Relaxed surfaces of YMoO3 (Pnma)

Miller indices refer to the conventional cell with roughly a = 5.9 Å, b = 8.1 Å, c = 5.5 Å. A slab's termination, or an adsorbate's site, needn't be the most stable one. Unless it was free, the lattice is the bulk crystal's, which may come from another functional.

A (121) slab with H added as an adsorbate (HMo12O36Y12, net moment 1 μB), relaxed in r2SCAN+U with the first 20 atoms held:
61
Lattice="7.9475 0 0 -0.5231 11.1595 0 0 0 23.2679" pbc="T T F"
O 6.989 9.554 6.508
O -0.06 3.534 6.749
O 3.939 1.999 6.769
O 4.163 7.408 6.814
O 2.035 5.454 7.032
Y 2.045 2.98 7.411
Y 5.951 2.871 7.487
Mo 4.222 0.129 7.621
Mo 0.121 5.412 7.593
Mo -0.25 10.981 7.557
O 1.781 10.39 7.674
O 6.265 0.684 7.757
Mo 3.933 5.648 7.762
Y 2.267 8.231 7.773
Y 5.989 8.191 7.777
O 5.96 5.359 8.068
O 0.224 7.447 8.388
O 4.314 9.48 8.655
O 1.069 1.542 8.793
O 3.397 3.916 8.901
O 3.06 6.728 9.257
O 0.451 4.584 9.418
O 7.442 10.116 9.387
O 3.99 0.784 9.511
O 6.22 2.742 9.678
Y 6.169 0.246 10.08
O 5.949 7.588 10.247
Y 1.998 0.06 10.252
Mo 0.263 2.705 10.367
Mo 4.231 2.706 10.379
Mo -0.006 8.283 10.358
Mo 3.969 8.282 10.35
Y 6.481 5.376 10.525
O 1.989 8.989 10.478
Y 2.294 5.212 10.697
O 2.247 2.647 11.077
O 4.477 4.624 11.223
O 0.06 0.857 11.349
O 0.579 6.566 11.416
O 4.875 9.842 11.463
O 5.04 1.516 11.886
O 7.403 3.834 11.957
O 3.61 7.043 12.049
O -0.255 9.066 12.381
O 1.966 11.112 12.64
Y 1.934 8.361 12.833
Y 5.635 8.267 12.905
O 2.192 4.677 13.04
O 6.15 6.111 12.976
Mo 4.006 10.897 12.975
Mo 4.24 5.216 13.13
Mo -0.147 11.113 13.127
Mo 0.186 5.38 13.232
Y 2.522 2.491 13.257
Y 6.451 2.435 13.422
O 5.893 11.127 13.725
O 3.743 9.102 13.872
O 0.61 1.797 13.994
O 4.503 3.398 14.015
O 0.946 7.053 14.361
H 1.315 6.807 15.212
